Relaxed structures from a DFT study of gaseous NbBr4; name: niobium tetrabromide

They can include metastable forms and fragments. An ion may have rearranged or come apart. Learned potentials proposed many of the starting structures.

The cation of NbBr4 (4 Br and 1 Nb atoms, charge +1, singlet), relaxed in ωB97X-D3(BJ):
5
pbc="F F F"
Nb -0.001 0 0
Br -0.068 2.146 -0.903
Br -0.866 0.043 2.161
Br 2.203 -0.748 0.06
Br -1.269 -1.441 -1.318

The anion of NbBr4 (4 Br and 1 Nb atoms, charge -1, triplet), relaxed in ωB97X-D3(BJ):
5
pbc="F F F"
Nb 0 0 0.001
Br -0.041 -2.07 1.405
Br -1.647 1.653 0.904
Br 2.291 1.004 0.045
Br -0.604 -0.586 -2.355
